Relaxed structures: In0.5Ga0.5As/In0.75Al0.125Ga0.125As0.3125P0.6875 on InP(001)

Each layer is strained to the substrate's lattice, and an alloy is one quasirandom cell.

Bulk In0.75Al0.125Ga0.125As0.3125P0.6875, strained in its (001) plane (2 Al, 5 As, 2 Ga, 12 In and 11 P atoms), relaxed in r2SCAN+rVV10:
32
Lattice="8.3226 0 0 0 8.3226 0 0 0 11.5626" pbc="T T T"
Ga 4.224 4.179 0.644
In 8.261 4.179 0.638
In 4.177 8.307 0.681
In 8.308 8.313 0.685
As 2.194 4.165 2.041
P 2.097 0.005 2.121
P 6.124 4.153 2.072
P 6.226 0.011 2.159
In 2.181 2.053 3.632
In 6.14 2.098 3.611
In 6.171 6.225 3.565
In 2.144 6.274 3.585
As 8.316 6.248 5.027
As 8.311 2.071 5.056
As 4.159 6.247 5.241
P 4.174 2.062 5.265
Al 4.135 4.123 6.543
Ga 4.175 0.019 6.595
In 0.024 4.173 6.565
In 8.294 8.305 6.62
P 2.194 0.007 7.932
P 2.19 4.154 7.899
As 6.135 4.256 7.98
P 6.115 8.227 8.015
In 2.142 2.099 9.393
In 6.196 2.054 9.408
In 2.144 6.226 9.383
Al 6.187 6.271 9.409
P 8.225 6.263 10.693
P 0.007 2.069 10.781
P 4.268 6.156 10.837
P 4.17 2.173 10.924

A superlattice of the two layers (2 Al, 33 As, 15 Ga, 31 In and 15 P atoms), relaxed in r2SCAN:
96
Lattice="8.3226 0 0 0 8.3226 0 0 0 34.8961" pbc="T T T"
Ga 4.189 0.041 0.734
Ga 4.175 4.129 0.712
Ga 8.307 4.174 0.741
In 8.295 8.317 0.769
As 2.088 4.155 2.038
As 2.199 0.019 2.147
As 6.23 4.228 2.112
As 6.122 8.25 2.24
In 2.128 6.21 3.642
Ga 6.189 6.197 3.602
In 2.125 2.126 3.673
In 6.207 2.12 3.678
As 8.204 6.239 5.005
As 0.006 2.077 5.172
As 4.278 6.136 5.15
As 4.165 2.193 5.295
Ga 4.207 4.209 6.674
In 8.285 4.21 6.653
In 4.201 8.284 6.667
In 8.275 8.268 6.656
As 2.185 4.273 8.06
As 6.143 4.169 8.181
As 2.075 8.21 8.171
As 6.24 0.004 8.292
In 2.114 2.114 9.563
Ga 6.205 2.118 9.589
Ga 2.12 6.205 9.558
Ga 6.212 6.215 9.576
As 0.006 6.141 10.861
As 8.219 2.185 10.974
As 4.164 6.239 10.971
As 4.263 2.078 11.084
Ga 4.194 4.198 12.377
Ga 8.285 4.204 12.353
Ga 4.198 8.279 12.39
In 8.295 8.285 12.376
As 2.072 4.17 13.65
As 6.247 4.275 13.773
As 2.188 8.318 13.775
As 6.141 8.201 13.878
In 2.118 2.128 15.271
In 6.216 2.107 15.257
In 2.102 6.198 15.291
Ga 6.211 6.203 15.307
As 8.222 6.244 16.722
As 8.321 2.068 16.771
As 4.254 6.122 16.796
As 4.175 2.191 16.861
Ga 4.223 4.168 18.289
In 8.262 4.161 18.305
In 4.179 8.305 18.257
In 8.299 8.314 18.334
P 2.112 0.006 19.729
P 6.116 4.145 19.713
As 2.198 4.156 19.683
P 6.203 0.009 19.776
In 6.13 2.088 21.237
In 6.159 6.227 21.187
In 2.15 6.28 21.201
In 2.184 2.043 21.257
As 8.316 6.246 22.629
As 8.308 2.065 22.666
P 4.171 2.059 22.887
As 4.155 6.247 22.86
Ga 4.175 0.02 24.205
Al 4.132 4.121 24.152
In 0.021 4.172 24.168
In 8.292 8.298 24.221
P 2.192 0.006 25.526
P 2.188 4.153 25.499
As 6.132 4.258 25.582
P 6.115 8.226 25.611
In 2.145 2.093 26.983
In 6.194 2.05 26.997
In 2.146 6.229 26.971
Al 6.184 6.277 27.001
P 8.227 6.269 28.265
P 0.009 2.064 28.355
P 4.265 6.17 28.427
P 4.169 2.16 28.515
Ga 4.225 4.181 29.768
In 8.263 4.181 29.753
In 8.316 8.312 29.818
In 4.171 8.306 29.862
As 2.189 4.17 31.145
P 6.131 4.157 31.174
P 2.073 0.005 31.294
P 6.252 0.011 31.305
In 6.17 2.122 32.719
In 2.116 6.244 32.722
In 6.203 6.208 32.682
In 2.154 2.092 32.759
As 8.303 2.186 34.222
As 8.31 6.144 34.208
P 4.185 2.08 34.322
As 4.172 6.253 34.313
